Relaxed surfaces of K2Ba5Nb8O26 (C2/m)

Miller indices refer to the conventional cell with roughly a = 7.9 Å, b = 7.9 Å, c = 20.3 Å, beta = 94.0°. A slab's termination, or an adsorbate's site, needn't be the most stable one. Unless it was free, the lattice is the bulk crystal's, which may come from another functional.

A (310) slab (25 Ba, 10 K, 40 Nb and 130 O atoms), relaxed in r2SCAN with the first 75 atoms held:
205
Lattice="12.5589 0 0 -0.5961 20.611 0 0 0 28.2948" pbc="T T F"
Nb 2.512 1.986 11.909
O 6.309 14.129 12.015
O 0.031 14.153 12.017
O 1.916 20.502 12.091
Ba 8.195 20.502 12.091
O 4.397 6.24 12.165
O 10.678 6.264 12.167
Nb 1.916 18.407 12.273
O 1.92 16.53 12.438
O 10.657 1.97 12.534
Ba 8.197 16.026 12.477
O 4.392 1.974 12.552
O 6.21 8.525 12.568
Nb 6.274 6.822 12.746
Nb 1.91 13.679 12.683
O 1.842 11.973 12.817
Ba 0.001 4.471 12.949
O 3.795 18.535 12.905
O 10.061 18.531 12.887
O 6.284 3.972 12.998
Nb 6.279 2.095 13.16
K 0 0 13.342
O 6.279 0 13.342
K -0.298 10.306 13.342
O 3.8 14.21 13.267
O 10.082 14.238 13.268
O 1.881 6.373 13.417
O 8.162 6.401 13.418
Nb 5.683 18.516 13.524
Ba 11.962 16.14 13.735
O 5.679 16.639 13.687
O 1.902 2.08 13.798
O 8.167 2.076 13.779
O 10.121 8.638 13.867
Nb 5.689 13.789 13.938
Nb 10.053 6.932 14.001
O 5.753 12.086 14.116
O 7.571 18.637 14.133
O 10.043 4.081 14.246
Ba 3.766 4.585 14.208
O 1.306 18.641 14.15
Nb 10.047 2.204 14.412
O 1.285 14.347 14.517
O 7.566 14.371 14.52
Ba 3.768 0.109 14.594
O 10.047 0.109 14.594
O 5.654 6.482 14.67
O 11.932 6.458 14.667
Nb 9.451 18.625 14.776
O 9.455 16.748 14.941
O 5.633 2.188 15.037
Ba 3.173 16.244 14.98
O 11.927 2.192 15.055
O 1.187 8.743 15.071
Nb 1.25 7.04 15.249
Nb 9.445 13.897 15.186
O 9.377 12.19 15.32
O 5.037 18.749 15.39
O 11.331 18.753 15.408
O 1.26 4.19 15.5
Ba 7.536 4.689 15.452
Nb 1.256 2.313 15.663
O 1.256 0.218 15.845
K 7.535 0.218 15.845
K 7.237 10.523 15.845
O 11.336 14.428 15.769
O 5.058 14.456 15.77
O 3.139 6.619 15.921
O 9.416 6.591 15.92
Nb 0.66 18.734 16.027
Ba 6.938 16.358 16.238
O 0.655 16.857 16.189
O 3.144 2.294 16.282
O 9.437 2.298 16.3
O 5.097 8.856 16.37
O 2.969 2.525 7.27
O 8.426 1.805 7.617
O 1.721 18.134 7.727
Ba 10.005 4.005 7.992
O 2.218 13.684 8.052
K 9.599 20.234 8.06
O 3.262 20.328 8.163
Nb 4.033 1.537 8.29
O 7.31 5.102 8.252
O 7.708 13.513 8.523
O 5.808 2.158 8.639
O 11.865 5.709 8.561
Nb 3.272 18.045 8.611
O 11.828 1.743 8.705
O 7.567 8.168 8.718
Ba 9.325 15.304 8.688
O 5.334 18.353 8.664
O 3.391 16.28 8.889
Ba 1.31 4.222 9.033
O 11.361 18.246 9.077
Nb 7.634 1.536 9.201
Nb 7.763 6.513 9.307
O 3.314 11.255 9.292
Nb 3.347 13.003 9.276
Ba 0.613 20.149 9.314
Ba 0.799 15.406 9.393
O 7.041 20.326 9.416
O 5.141 13.657 9.587
O 11.227 13.999 9.62
O 9.506 5.94 9.746
O 3.136 5.805 9.815
O 7.006 16.35 9.799
Nb 6.858 18.152 9.779
K 9.355 10.132 9.88
O 3.244 1.847 9.977
O 11.309 8.259 9.97
O 9.302 2.064 10.085
O 8.769 18.406 10.059
Nb 11.449 6.544 10.217
Nb 7.019 13.213 10.182
K 5.04 9.643 10.315
Ba 5.056 4.265 10.418
O 7.079 11.471 10.427
O 2.675 18.486 10.378
Nb 11.365 1.871 10.499
O 11.363 3.769 10.561
O 10.621 20.455 10.725
O 2.535 13.929 10.834
Nb 10.742 18.263 10.798
O 8.816 13.991 10.899
K 4.453 20.431 10.907
O 0.665 6.127 10.958
O 6.847 6.124 10.96
O 2.703 8.376 11.142
O 10.571 16.454 11.122
O 0.707 1.806 11.155
O 6.878 1.938 11.225
Ba 4.506 15.783 11.178
Nb 2.568 6.673 11.399
Nb 10.727 13.55 11.382
O 10.783 11.803 11.513
O 6.258 18.424 11.539
O 0.068 18.465 11.547
O 2.512 3.836 11.786
Ba 8.895 4.212 11.812
K 3.064 10.727 15.79
Nb 0.65 13.96 16.324
Nb 5.063 7.134 16.441
O 0.75 12.248 16.375
Ba 11.102 4.743 16.592
O 8.987 18.835 16.704
O 5.055 4.336 16.805
O 2.453 18.83 16.756
Nb 5.063 2.417 17.038
O 2.438 14.581 17.021
O 8.876 14.6 16.996
Ba 11.133 0.338 17.095
O 6.817 6.657 17.148
O 4.982 0.265 17.21
O 0.588 6.596 17.158
Ba 10.549 16.649 17.282
O 4.434 16.911 17.363
Nb 4.44 18.874 17.405
O 6.91 2.291 17.501
O 8.521 9.058 17.576
O 0.605 2.551 17.696
O 2.466 8.796 17.669
Nb 4.327 14.154 17.688
Nb 8.723 7.357 17.778
O 6.338 18.894 17.826
Ba 2.698 4.619 17.861
O 4.245 12.432 17.855
O 8.75 4.339 17.97
O -0.086 18.832 18.061
O 8.013 12.178 18.343
O -0.109 14.552 18.304
O 8.683 0.396 18.418
Nb 8.679 2.525 18.405
O 10.751 7.146 18.423
O 6.4 14.586 18.427
O 4.36 7.067 18.542
Nb 8.149 13.866 18.574
Ba 2.063 16.597 18.682
O 8.228 17.106 18.709
K 2.463 0.461 18.815
O 4.413 2.527 18.791
Nb 8.087 19.004 18.798
Nb -0.048 6.913 18.887
O 10.623 2.332 19.06
Nb 2.817 8.018 19.146
O 3.941 18.861 19.224
Nb 12.333 3.048 19.342
Ba 6.544 5.121 19.333
O 3.897 14.993 19.319
O 12.31 4.952 19.39
O 2.003 6.366 19.45
O 8.169 6.914 19.457
O 10.038 19.282 19.512
O 0.716 8.414 19.647
Ba 6.199 0.583 19.769
O 9.647 14.32 19.803
Nb 11.75 18.62 19.791
Nb 11.523 14.736 19.923
Ba 5.738 16.796 19.872
O 7.758 2.701 19.97
O 11.802 16.689 20.081
O 7.134 19.094 20.349
O 0.737 2.282 20.572
O 0.232 19.543 20.833
O -0.23 13.931 21.203

A (010) slab (15 Ba, 6 K, 24 Nb and 78 O atoms), relaxed in r2SCAN with the first 41 atoms held:
123
Lattice="7.9439 0 0 -1.8847 20.5333 0 0 0 25.804" pbc="T T F"
Ba 0 0 11.871
K 3.972 0 11.871
O 1.973 2.035 11.871
O 5.971 2.03 11.871
Ba -0.004 4.492 11.871
Ba 3.976 4.488 11.871
O 1.99 6.319 11.871
O 5.955 6.37 11.871
K 3.03 10.267 11.871
O 0.104 14.163 11.871
O 4.069 14.215 11.871
Ba 2.084 16.045 11.871
Ba 6.063 16.041 11.871
O 0.088 18.503 11.871
O 4.086 18.498 11.871
O 0 2.033 13.838
O 1.994 8.56 13.782
O 4.065 11.973 13.782
O 6.059 18.501 13.838
O 1.986 0 13.857
O 5.958 0 13.857
O 3.972 2.033 13.876
Nb 1.985 2.103 13.857
Nb 5.957 2.103 13.857
O 1.986 3.987 13.862
O 5.958 3.987 13.852
O 0 6.343 13.86
O 3.972 6.343 13.855
Nb 1.986 6.848 13.851
Nb 5.958 6.848 13.863
O 5.966 8.56 13.933
O 0.093 11.973 13.933
Nb 0.101 13.685 13.863
Nb 4.073 13.685 13.851
O 2.087 14.191 13.855
O 6.059 14.191 13.86
O 0.101 16.546 13.852
O 4.073 16.546 13.862
Nb 0.102 18.431 13.857
Nb 4.074 18.431 13.857
O 2.087 18.501 13.876
K 0 0 7.756
Ba 3.972 0 7.83
O 2.067 2.077 7.811
O 5.876 2.088 7.814
O 0.183 18.446 7.814
O 3.993 18.456 7.811
Ba -0.014 4.576 7.959
Ba 3.938 4.561 7.955
O 5.941 6.134 8.033
O 1.959 6.169 8.037
O 0.118 14.4 8.033
O 4.101 14.365 8.037
Ba 2.121 15.973 7.955
Ba 6.073 15.958 7.959
K -0.942 10.267 8.529
Nb 1.982 2.092 9.669
Nb 5.951 2.097 9.671
Nb 0.108 18.437 9.671
Nb 4.077 18.442 9.669
O 5.94 0.003 9.779
O -0.004 2 9.823
O 3.969 2 9.836
Nb 1.947 6.82 9.823
Nb 5.905 6.777 9.825
O 5.829 8.51 9.752
O 1.936 8.557 9.794
O 0.23 12.024 9.752
O 4.123 11.976 9.794
Nb 4.112 13.714 9.823
Nb 0.154 13.757 9.825
O 2.09 18.533 9.836
O 6.063 18.533 9.823
O 0.119 20.53 9.779
O 1.97 3.973 9.894
O 5.955 3.983 9.908
O -0.023 6.301 9.937
O 3.945 6.266 9.94
O 6.083 14.233 9.937
O 2.115 14.267 9.94
O 0.105 16.551 9.908
O 4.089 16.561 9.894
Ba 0.006 4.367 15.79
Ba 3.973 4.369 15.798
O 5.966 6.158 15.808
O 0.094 14.376 15.808
Ba 2.087 16.164 15.798
Ba 6.053 16.166 15.79
K 0 0 15.901
Ba 3.972 0 15.907
O 1.99 6.303 15.942
K -0.942 10.267 15.909
O 4.069 14.23 15.942
O 5.961 1.966 15.964
O 1.975 2.059 15.99
O 4.084 18.474 15.99
O 0.099 18.567 15.964
Nb 5.997 6.521 17.675
O 6.058 8.238 17.74
O 0.002 12.296 17.74
Nb 0.062 14.013 17.675
Nb 5.932 2.091 17.831
Nb 0.127 18.442 17.831
Nb 1.921 2.033 17.856
O 5.968 3.89 17.877
O -0.083 5.969 17.904
O 4.075 6.012 17.917
Nb 2.03 6.133 17.903
Nb 4.029 14.4 17.903
O 1.984 14.521 17.917
O 6.142 14.564 17.904
O 0.091 16.643 17.877
Nb 4.138 18.501 17.856
O 2.012 0.096 18.016
O 3.998 1.972 18.03
O 2.009 3.978 18.05
O 4.05 16.555 18.05
O 2.061 18.561 18.03
O 4.047 20.437 18.016
O 0.003 1.986 18.116
O 6.057 18.547 18.116
O 1.965 7.47 18.954
O 4.094 13.064 18.954

A (20-1) slab (15 Ba, 6 K, 24 Nb and 78 O atoms), relaxed in r2SCAN with the first 43 atoms held:
123
Lattice="7.9429 0 0 -3.9714 20.6391 0 0 0 27.6548" pbc="T T F"
O 2.005 2.022 11.852
O 5.938 2.022 11.852
K 0 0 12.057
Ba 3.971 0 12.057
O -1.967 18.617 12.263
O 1.967 18.617 12.263
Ba 0 16.17 12.515
Ba 3.971 16.174 12.507
O -1.988 14.329 12.699
O 1.988 14.329 12.699
O 2.061 8.718 13.175
O 5.882 8.718 13.175
Nb 1.992 7.014 13.34
Nb 5.951 7.014 13.34
O 0 6.538 13.386
O 3.971 6.487 13.398
O 1.981 4.168 13.63
O 5.962 4.168 13.63
O 0 2.222 13.841
O 3.971 2.224 13.815
Nb 1.986 2.293 13.82
Nb 5.957 2.293 13.82
O 1.986 0.201 14.033
O 5.957 0.201 14.033
K 3.971 10.52 14.033
Nb -1.986 18.748 14.246
Nb 1.986 18.748 14.246
O 0 18.819 14.225
O 3.971 18.817 14.251
O -1.981 16.873 14.436
O 1.981 16.873 14.436
Nb -1.992 14.027 14.726
Nb 1.992 14.027 14.726
O 0 14.503 14.68
O 3.971 14.553 14.668
O -2.061 12.323 14.891
O 2.061 12.323 14.891
O 1.988 6.712 15.367
O 5.955 6.712 15.367
Ba 0 4.87 15.551
Ba 3.971 4.867 15.559
O 1.967 2.424 15.803
O 5.976 2.424 15.803
O 1.957 1.478 7.931
K -0.078 20.209 7.865
Ba -3.856 20.286 7.976
O 5.951 1.032 8.268
O -2.079 18.183 8.259
O 2.03 18.235 8.309
Ba -0.039 15.503 8.614
Ba 4.029 15.461 8.611
O -1.961 13.994 8.933
O 1.972 14.028 8.908
O 1.854 7.886 9.032
O 6.108 7.913 9.04
O 3.979 5.942 9.329
O 0.007 5.821 9.367
O 5.948 3.945 9.501
Nb 1.982 6.248 9.535
Nb 5.975 6.273 9.539
Nb 2.031 1.972 9.673
Nb 5.982 2.132 9.73
O 2.011 3.852 9.711
O -0.032 1.799 9.95
O 4.014 1.815 9.997
O -1.974 20.4 10.038
Nb 2.007 18.107 10.138
Nb -1.979 18.402 10.096
O 0.072 18.495 10.255
O 3.883 18.611 10.261
O 2.042 16.319 10.447
K 0.015 9.869 10.505
O -2.036 16.53 10.481
Nb -1.965 13.534 10.799
Nb 1.976 13.55 10.758
O 3.978 14.033 10.803
O 0.001 14.153 10.803
O -1.849 11.809 10.937
O 1.86 11.823 10.878
O 5.968 6.246 11.433
O 1.983 6.261 11.431
Ba 0.047 4.234 11.633
Ba 3.943 4.259 11.634
Ba 0.064 0.517 16.014
K 3.933 0.509 16.02
O -1.979 18.973 16.347
O 1.989 19.068 16.316
Ba -0.03 16.638 16.417
Ba 3.989 16.631 16.42
O 1.97 14.849 16.572
O -1.989 14.793 16.651
K 0.173 11.023 16.809
O 1.931 9.137 17.139
O -0.019 6.832 17.271
O 4 6.898 17.268
Nb 1.998 7.41 17.312
Nb 5.99 7.479 17.308
O 6.105 9.215 17.273
O 1.983 4.644 17.46
O -0.036 2.669 17.683
O 3.996 2.707 17.677
Nb 5.915 2.404 17.923
Nb 1.978 2.856 17.959
O 1.953 0.476 18.127
Nb 2.03 19.065 18.179
Nb -1.915 19.275 18.186
O 5.942 0.577 18.326
O 1.963 17.278 18.397
O 3.944 19.212 18.389
Nb 1.943 14.589 18.461
O -0.023 19.193 18.453
O 1.851 12.888 18.649
O 0.053 15.118 18.621
O 3.865 15.073 18.638
O -2.03 17.202 18.575
Nb -2.028 15.274 18.805
O 5.965 6.805 19.083
O 5.957 3.65 19.241
O 1.982 6.991 19.159
Ba 3.915 5.435 19.549
Ba 0.061 5.418 19.556
O 1.987 3.244 19.716
O -1.987 14.723 20.422

A (13-1) slab (25 Ba, 10 K, 40 Nb and 130 O atoms), relaxed in r2SCAN with the first 74 atoms held:
205
Lattice="12.5602 0 0 5.7484 20.6225 0 0 0 28.2299" pbc="T T F"
Nb 1.256 2.327 11.91
O 1.256 0.233 12.106
K 7.536 0.233 12.106
O 3.139 6.607 12.144
O 9.418 6.634 12.138
O 5.121 14.482 12.067
O 11.403 14.455 12.073
Nb 7.005 18.762 12.301
O 3.146 2.314 12.524
O 9.433 2.313 12.546
O 5.056 8.867 12.492
Ba 13.281 16.387 12.521
O 7.003 16.886 12.481
Nb 5.026 7.168 12.714
Nb 7.007 14.037 12.736
O 7.021 12.326 12.827
Ba 11.301 4.823 12.938
O 8.895 18.889 12.902
O 15.181 18.888 12.924
O 5.023 4.32 12.99
Nb 5.024 2.444 13.161
O 8.888 14.599 13.323
O 15.165 14.623 13.317
O 5.024 0.35 13.356
Ba 11.305 0.35 13.356
O 6.909 6.723 13.39
O 13.192 6.7 13.396
K 14.179 10.661 13.356
Nb 10.773 18.879 13.551
O 10.774 17.002 13.722
O 6.903 2.434 13.81
O 13.177 2.434 13.788
Ba 17.057 16.5 13.775
O 8.776 8.997 13.885
Nb 8.791 7.286 13.976
Nb 10.771 14.154 13.998
O 8.794 4.436 14.232
Ba 2.516 4.936 14.191
O 10.741 12.456 14.22
O 6.364 19.009 14.166
O 12.651 19.009 14.188
Nb 8.792 2.56 14.411
K 2.512 0.467 14.607
O 8.793 0.467 14.607
O 10.676 6.84 14.645
O 4.394 6.867 14.639
O 6.379 14.688 14.574
O 12.658 14.715 14.568
Nb 14.541 18.996 14.802
O 4.409 2.547 15.047
O 10.683 2.547 15.025
O 12.592 9.1 14.993
Ba 8.257 16.62 15.022
O 14.539 17.12 14.981
Nb 12.563 7.402 15.215
Nb 14.543 14.27 15.237
O 14.557 12.559 15.328
Ba 6.277 5.056 15.438
O 10.157 19.122 15.425
O 16.431 19.122 15.403
O 12.559 4.554 15.491
Nb 12.56 2.677 15.662
O 16.424 14.833 15.823
O 10.141 14.856 15.818
Ba 6.281 0.583 15.857
O 12.561 0.583 15.857
O 8.168 6.933 15.896
O 14.446 6.957 15.891
K 9.155 10.895 15.857
Nb 5.749 19.112 16.052
O 5.75 17.236 16.223
O 1.879 2.667 16.311
O 8.153 2.668 16.289
Ba 12.033 16.733 16.276
O 1.69 2.82 7.219
O 7.306 2.012 7.593
O 5.96 7.012 7.75
O 6.686 18.269 7.779
Ba 8.994 4.144 7.912
O 13.026 18.319 7.969
O 7.289 14.036 8.11
O 8.265 20.564 8.124
Ba 14.615 20.373 8.162
Nb 2.68 1.768 8.252
O 10.713 5.91 8.513
O 4.476 2.27 8.596
O 12.718 13.836 8.568
Ba 14.272 15.7 8.593
Nb 8.249 18.339 8.63
O 10.499 2.076 8.667
O 8.486 16.582 8.911
Ba 12.716 4.494 9.032
K 10.66 10.719 9.033
O 6.285 4.324 9.105
O 16.319 18.488 9.103
O 10.274 18.732 9.057
Nb 6.421 2.013 9.166
Nb 6.451 6.209 9.205
Ba 5.845 15.875 9.332
K 18.233 20.425 9.317
Nb 8.341 13.369 9.402
O 6.402 0.176 9.471
O 8.274 6.266 9.548
O 8.075 11.619 9.542
Nb 12.116 18.416 9.536
O 16.326 14.401 9.602
O 10.193 13.792 9.652
O 1.901 6.158 9.798
O 10.227 8.439 9.813
O 1.968 2.167 9.97
O 12.115 16.643 10.011
O 8.113 2.34 10.107
Nb 10.23 6.747 10.153
Nb 12.154 13.577 10.287
O 7.688 18.777 10.418
Nb 10.105 2.168 10.491
Ba 3.744 4.482 10.506
O 13.909 18.799 10.479
O 10.106 4.108 10.551
O 12.293 11.873 10.636
O 10.056 0.207 10.739
Ba 3.925 0.064 10.871
O 11.99 6.374 10.938
O 5.554 6.535 10.883
K 5.713 10.93 10.91
O 7.585 14.378 10.896
O 13.921 14.404 10.932
Nb 15.802 18.536 10.856
O 12 2.201 11.238
O 13.902 8.731 11.211
Ba 9.667 16.233 11.179
O 5.568 2.284 11.276
Nb 15.831 13.967 11.349
O 15.769 16.737 11.27
Nb 13.865 7.01 11.375
O 15.913 12.223 11.526
O 11.362 18.804 11.722
O 17.686 18.823 11.714
O 1.303 4.185 11.802
Ba 7.671 4.487 11.765
Nb 5.741 14.346 16.352
Nb 3.805 7.07 16.455
O 5.75 12.645 16.592
O 3.763 5.102 16.744
Ba 9.954 5.193 16.662
O 7.562 19.239 16.836
Nb 3.775 2.67 17.017
O 14.036 19.033 16.966
K 9.981 0.804 17.083
O 11.974 6.999 17.106
O 5.586 7.186 17.113
O 3.264 8.902 17.097
O 7.509 14.981 17.099
O 13.984 15.008 17.097
O 3.773 0.744 17.235
Ba 15.816 16.96 17.226
O 10.994 9.738 17.437
O 9.538 17.309 17.427
Nb 9.511 19.198 17.374
O 5.625 2.857 17.462
O 7.508 9.478 17.464
O 11.967 2.719 17.663
Nb 7.609 7.753 17.742
Nb 9.418 14.574 17.727
O 7.507 4.881 17.946
O 11.458 19.242 17.925
Ba 13.838 5.09 17.975
O 9.379 12.876 17.969
O 17.594 19.197 18.072
K 5.286 10.56 18.166
Nb 11.268 8.288 18.298
Nb 7.454 3.095 18.39
O 9.542 7.493 18.412
O 4.933 14.999 18.407
O 11.536 15.081 18.521
O 7.247 0.813 18.614
O 13.169 12.541 18.558
Nb 13.285 19.603 18.649
O 3.052 3.016 18.71
Nb 13.241 14.245 18.662
Ba 7.09 16.956 18.743
Ba 1.274 0.837 18.759
O 3.011 6.884 18.775
Nb 14.916 8.642 18.77
O 9.325 2.815 19.004
O 13.018 8.531 19.206
O 8.967 19.324 19.197
Nb 11.173 3.205 19.333
O 11.562 4.961 19.375
Ba 5.321 5.613 19.442
O 6.899 7.472 19.394
O 8.978 15.447 19.363
O 15.199 19.907 19.482
Nb 16.833 19.098 19.783
K 4.92 1.261 19.907
O 6.552 3.281 19.944
O 3.259 9.597 19.905
O 14.672 14.829 19.895
Nb 16.557 15.218 20.014
Ba 10.66 17.273 19.972
O 12.952 18.409 19.987
O 16.781 17.172 20.101
O 12.221 2.225 20.398
O 18.034 19.921 20.752
O 4.815 14.449 21.31

A (13-2) slab (25 Ba, 10 K, 40 Nb and 130 O atoms), relaxed in r2SCAN with the first 91 atoms held:
205
Lattice="12.5602 0 0 0.7245 21.0053 0 0 0 29.8087" pbc="T T F"
O 12.592 9.677 12.166
O 3.864 15.468 12.309
O 10.141 15.49 12.3
Nb 8.792 3.114 12.367
O 5.75 17.901 12.419
Ba 12.033 17.408 12.531
Nb 12.563 8.017 12.589
O 1.34 19.946 12.621
O 7.627 19.949 12.643
K 2.512 1.059 12.811
O 8.793 1.059 12.811
K 9.155 11.562 12.811
O 4.409 3.177 13.001
O 10.683 3.174 12.979
Nb 5.747 15.106 13.032
Ba 6.277 5.715 13.09
O 12.559 5.222 13.202
O 8.168 7.633 13.322
O 1.885 7.656 13.313
Nb 9.517 20.009 13.254
O 3.752 9.972 13.534
O 5.718 13.446 13.455
O 1.355 15.705 13.54
O 7.634 15.731 13.531
Nb 12.56 3.379 13.595
O 9.515 18.168 13.656
Nb 3.767 8.284 13.828
Ba 3.233 17.677 13.756
O 11.407 20.206 13.835
O 5.133 20.208 13.857
Ba 6.281 1.324 14.038
O 12.561 1.324 14.038
O 1.879 3.447 14.241
O 8.153 3.444 14.219
Nb 9.519 15.369 14.249
Ba 10.052 5.976 14.321
O 3.77 5.485 14.421
O 5.652 7.921 14.545
O 11.93 7.947 14.536
O 9.533 13.681 14.543
Nb 0.725 20.273 14.482
O 7.568 10.207 14.622
Nb 3.768 3.644 14.823
O 5.117 16.02 14.755
O 11.4 15.997 14.764
O 0.726 18.43 14.874
Nb 7.539 8.546 15.045
Ba 7.009 17.938 14.986
O 2.603 20.478 15.098
O 8.877 20.476 15.076
O 3.769 1.588 15.266
K 10.049 1.588 15.266
K 4.131 12.091 15.266
O 5.659 3.704 15.434
O 11.945 3.706 15.456
Ba 1.253 6.244 15.546
Nb 0.723 15.636 15.487
O 7.535 5.752 15.658
Nb 4.494 20.538 15.71
O 3.145 8.162 15.777
O 9.422 8.185 15.768
O 0.694 13.975 15.91
O 11.289 10.501 15.989
O 8.892 16.235 15.996
O 2.61 16.261 15.987
Nb 7.536 3.909 16.05
O 4.492 18.697 16.111
Ba 10.77 18.206 16.211
Nb 11.303 8.813 16.283
O 6.383 20.735 16.291
O 12.669 20.738 16.313
Ba 1.257 1.853 16.494
O 7.537 1.853 16.494
O 3.129 3.974 16.675
O 9.415 3.976 16.697
Nb 4.495 15.898 16.704
Ba 5.028 6.505 16.776
O 11.307 6.014 16.877
Nb 8.262 20.803 16.937
O 0.628 8.451 17.001
O 6.906 8.477 16.992
O 4.51 14.21 16.998
O 2.544 10.736 17.077
O 6.376 16.526 17.219
O 12.654 16.549 17.211
Nb 11.305 4.173 17.278
O 8.263 18.96 17.33
Ba 1.985 18.467 17.442
O 3.128 0 17.531
Nb 2.515 9.076 17.5
O 9.415 0.002 17.554
K 0.28 0.027 7.706
O 0.98 7.246 7.669
O 8.506 2.039 7.825
O 2.207 2.142 8.113
Ba 4.016 4.471 8.247
O 10.13 4.218 8.362
O 5.612 6.404 8.582
Ba 13.091 15.972 8.586
O 10.617 18.078 8.567
Nb 9.998 2.456 8.686
O 10.243 0.143 8.775
O 2.737 19.229 8.927
Ba 3.895 0.205 9.046
O 12.044 2.258 9.061
O 12.059 13.91 9.071
O 5.425 2.442 9.21
Ba 7.73 5.23 9.185
Nb 1.41 6.581 9.211
O 1.251 4.663 9.324
O 3.209 6.728 9.627
O 5.079 9.07 9.62
Nb 10.968 19.484 9.58
Nb 1.325 2.466 9.687
O 9.589 15.153 9.687
O 9.464 6.882 9.87
O 2.544 15.201 9.852
K 7.467 0.633 10.028
Nb 5.163 7.442 10.127
Ba 4.572 16.618 10.063
O 12.735 19.304 10.13
O 6.339 19.375 10.085
O 1.33 0.623 10.264
K 12.926 11.572 10.377
O 9.489 2.554 10.539
O 3.086 2.839 10.58
Nb 10.976 14.332 10.555
Ba 11.21 5.143 10.653
Nb 2.175 19.365 10.684
O 5.08 4.703 10.796
O 0.512 7.132 10.805
O 6.959 7.169 10.919
Nb 5.067 2.816 11.007
Ba 8.32 16.747 11.043
O 8.942 9.526 11.051
O 12.672 15.494 11.083
O 10.691 12.719 11.25
O 6.295 15.288 11.227
O 2.15 17.627 11.247
O 10.065 19.574 11.277
Nb 8.859 7.828 11.359
O 3.905 19.793 11.38
O 5.04 0.814 11.476
Ba 11.457 0.858 11.595
O 0.534 2.976 11.728
Nb 1.997 14.924 11.661
O 6.948 2.871 11.762
O 1.86 13.21 11.843
Nb 5.857 19.664 11.843
O 8.806 4.925 11.968
Ba 2.614 5.262 11.981
O 4.371 7.386 12.144
O 10.732 7.385 12.202
K 11.086 12.829 17.188
K 4.985 2.105 17.594
O 0.722 4.223 17.742
O 11.314 2.048 17.789
Nb 8.271 16.27 17.859
O 6.949 4.288 18.021
Ba 8.907 6.496 18.074
O 10.54 8.679 18.21
O 6.168 11.142 18.173
Nb 11.352 0.075 18.31
O 4.529 8.655 18.301
O 8.385 14.61 18.282
Ba 5.711 18.848 18.422
Nb 6.225 9.425 18.453
O 3.846 16.772 18.47
O 11.998 19.127 18.545
Nb 2.369 4.157 18.708
O 10.121 16.958 18.656
O 6.818 0.183 18.871
O 0.703 0.251 18.915
O 10.541 4.537 18.989
O 4.319 4.84 19.008
Nb 12.046 16.495 18.973
O 2.477 2.352 19.184
Ba 9.154 2.459 19.334
O 2.027 8.76 19.251
O 11.891 14.826 19.318
Nb 2.558 0.192 19.351
O 9.738 11.38 19.513
Nb 6.011 4.371 19.648
O 7.744 9.036 19.648
Nb 9.651 9.612 19.649
Ba 12.644 7.438 19.677
K 7.487 12.75 19.716
O 7.47 17.097 19.707
O 3.316 19.414 19.701
O 10.491 0.379 19.922
O 1.793 5.284 19.942
O 1.2 17.032 19.888
Ba 9.662 19.372 19.98
Nb 3.11 16.592 20.207
O 6.194 2.58 20.3
O 4.153 0.575 20.411
O 6.91 5.647 20.439
O 3.104 14.929 20.549
Nb 6.147 0.572 20.579
O 10.64 8.937 20.965
O 6.687 19.53 20.951
O 4.667 17.214 21.245
Nb 6.549 17.658 21.282
O 7.581 0.577 21.6
O 7.433 17.205 22.69
